Relaxed structures from a DFT study of interstitial B in BN (F-43m)

They can include metastable forms, forms that only their symmetry keeps from distorting, and reference structures, such as a clean host or a free molecule. Many lattices were held, and may come from another functional. Learned potentials proposed many of the starting structures, and made any amorphous part.

A supercell with the defect (109 B and 108 N atoms, charge +1), relaxed in r2SCAN:
217
Lattice="0 10.8294 0 -10.8294 0 0 0 0 10.8294" pbc="T T T"
B -7.221 0.002 0
B -9.022 1.804 0
B -5.417 1.807 0
B -1.805 1.805 -0.001
B -7.218 3.608 0
B -7.22 7.22 -0.001
N -0.841 6.255 0.685
N -2.773 8.186 0.682
N -9.929 0.9 0.904
N -6.317 0.903 0.903
N -2.707 0.9 0.903
N -8.122 2.707 0.903
N -4.511 2.71 0.904
N -0.903 2.71 0.903
N -9.929 4.514 0.897
N -6.315 4.514 0.904
N -2.696 4.527 0.9
N -8.125 6.317 0.903
N -4.497 6.328 0.9
N -9.943 8.111 0.9
N -6.315 8.122 0.903
N -8.125 9.925 0.904
N -4.512 9.926 0.897
N -0.914 9.911 0.9
B -1.807 7.222 1.092
B -9.023 0.002 1.807
B -5.416 0.002 1.803
B -7.22 1.805 1.805
B -3.61 1.805 1.805
B 0 1.805 1.805
B -9.023 3.608 1.803
B -5.416 3.608 1.807
B -1.805 3.612 1.805
B -10.827 5.412 1.79
B -7.22 5.415 1.805
B -3.613 5.412 1.82
B -9.026 7.22 1.805
B -5.413 7.22 1.805
B -10.827 9.027 1.82
B -7.22 9.025 1.805
B -3.613 9.028 1.789
B -1.805 10.827 1.805
B -1.805 7.22 2.517
N -8.122 0.902 2.707
N -4.511 0.9 2.706
N -0.903 0.9 2.707
N -9.929 2.71 2.706
N -6.317 2.707 2.707
N -2.707 2.709 2.707
N -8.125 4.514 2.706
N -4.511 4.513 2.713
N -0.914 4.527 2.711
N -9.942 6.328 2.711
N -6.315 6.317 2.707
N -8.124 8.121 2.707
N -4.497 8.11 2.71
N -9.928 9.926 2.713
N -6.315 9.925 2.706
N -2.696 9.911 2.71
N -2.77 6.253 2.926
N -0.838 8.185 2.927
B -10.827 0.011 3.619
B -7.218 0.002 3.609
B -3.614 0.001 3.612
B -9.022 1.806 3.61
B -5.417 1.803 3.609
B -1.805 1.805 3.61
B -10.825 3.608 3.612
B -7.221 3.608 3.61
B -3.612 3.598 3.619
B -9.023 5.41 3.612
B -5.426 5.413 3.619
B -7.219 7.22 3.61
B -9.013 9.026 3.619
B -5.416 9.029 3.612
B -1.803 5.353 3.712
B -10.768 7.217 3.713
B -3.67 7.222 3.712
B -1.807 9.085 3.712
N -9.923 0.906 4.512
N -6.318 0.903 4.51
N -2.709 0.904 4.512
N -8.121 2.706 4.51
N -4.516 2.703 4.512
N -0.901 2.705 4.512
N -9.925 4.51 4.516
N -6.321 4.508 4.512
N -8.12 6.315 4.512
N -6.319 8.123 4.512
N -8.119 9.93 4.512
N -4.514 9.929 4.515
N -2.71 4.474 4.558
N -4.549 6.314 4.558
N -0.887 6.301 4.567
N -9.89 8.124 4.558
N -2.723 8.137 4.566
N -0.9 9.964 4.558
B -9.02 0.005 5.415
B -5.419 0.004 5.415
B -1.805 0.024 5.437
B -10.825 1.807 5.415
B -7.22 1.805 5.414
B -3.614 1.803 5.415
B -9.02 3.606 5.415
B -5.42 3.605 5.415
B -1.805 3.586 5.437
B -10.814 5.4 5.444
B -7.222 5.411 5.415
B -3.622 5.402 5.442
B -9 7.22 5.437
B -5.439 7.22 5.437
B -10.817 9.037 5.442
B -7.217 9.029 5.415
B -3.625 9.039 5.444
B -1.805 7.219 5.454
N -8.12 0.904 6.317
N -4.516 0.905 6.316
N -0.9 0.914 6.323
N -9.923 2.705 6.316
N -6.319 2.705 6.317
N -2.71 2.695 6.323
N -8.12 4.508 6.316
N -4.521 4.503 6.324
N -0.898 4.499 6.329
N -9.914 6.312 6.329
N -6.329 6.315 6.323
N -2.713 6.312 6.329
N -8.11 8.124 6.323
N -4.526 8.127 6.328
N -0.897 8.127 6.329
N -9.918 9.936 6.323
N -6.32 9.931 6.316
N -2.712 9.94 6.328
B -10.824 0.01 7.218
B -7.22 0.004 7.219
B -3.615 0.01 7.22
B -9.021 1.805 7.22
B -5.418 1.805 7.22
B -1.805 1.805 7.22
B -10.824 3.599 7.221
B -7.22 3.606 7.22
B -3.615 3.599 7.219
B -9.014 5.409 7.221
B -5.425 5.409 7.218
B -1.805 5.403 7.22
B -10.818 7.22 7.22
B -7.22 7.22 7.22
B -3.621 7.22 7.22
B -9.014 9.03 7.218
B -5.425 9.03 7.22
B -1.805 9.036 7.219
N -9.923 0.905 8.123
N -6.319 0.904 8.123
N -2.71 0.914 8.116
N -8.12 2.706 8.123
N -4.516 2.705 8.123
N -0.9 2.696 8.116
N -9.918 4.504 8.116
N -6.32 4.508 8.124
N -2.712 4.499 8.111
N -8.111 6.315 8.117
N -4.526 6.312 8.111
N -0.898 6.312 8.111
N -9.914 8.127 8.111
N -6.329 8.124 8.116
N -2.713 8.127 8.111
N -8.12 9.931 8.123
N -4.521 9.936 8.116
N -0.898 9.94 8.111
B -9.02 0.004 9.024
B -5.42 0.005 9.024
B -1.805 0.024 9.002
B -10.825 1.803 9.024
B -7.22 1.805 9.025
B -3.614 1.807 9.024
B -9.02 3.605 9.024
B -5.419 3.606 9.024
B -1.805 3.586 9.002
B -10.817 5.402 8.998
B -7.217 5.411 9.024
B -3.625 5.4 8.995
B -9.001 7.22 9.002
B -5.439 7.22 9.002
B -1.805 7.22 8.985
B -10.814 9.04 8.995
B -7.222 9.029 9.024
B -3.623 9.037 8.997
N -8.121 0.903 9.929
N -4.516 0.906 9.927
N -0.901 0.904 9.927
N -9.924 2.704 9.927
N -6.318 2.707 9.929
N -2.709 2.706 9.927
N -8.119 4.509 9.927
N -4.515 4.51 9.924
N -0.9 4.475 9.882
N -9.89 6.315 9.882
N -6.319 6.316 9.927
N -2.723 6.302 9.873
N -8.121 8.124 9.927
N -4.55 8.125 9.881
N -0.887 8.138 9.873
N -9.925 9.929 9.924
N -6.321 9.931 9.927
N -2.71 9.965 9.881
B -1.808 5.354 10.727
B -10.769 7.222 10.728
B -3.672 7.218 10.726
B -1.803 9.086 10.726
B -10.825 0.001 10.827
B -3.612 0.012 10.82
B -10.828 3.599 10.821
B -3.614 3.609 10.827
B -9.014 5.413 10.821
B -5.416 5.41 10.827
B -9.023 9.029 10.827
B -5.426 9.027 10.82
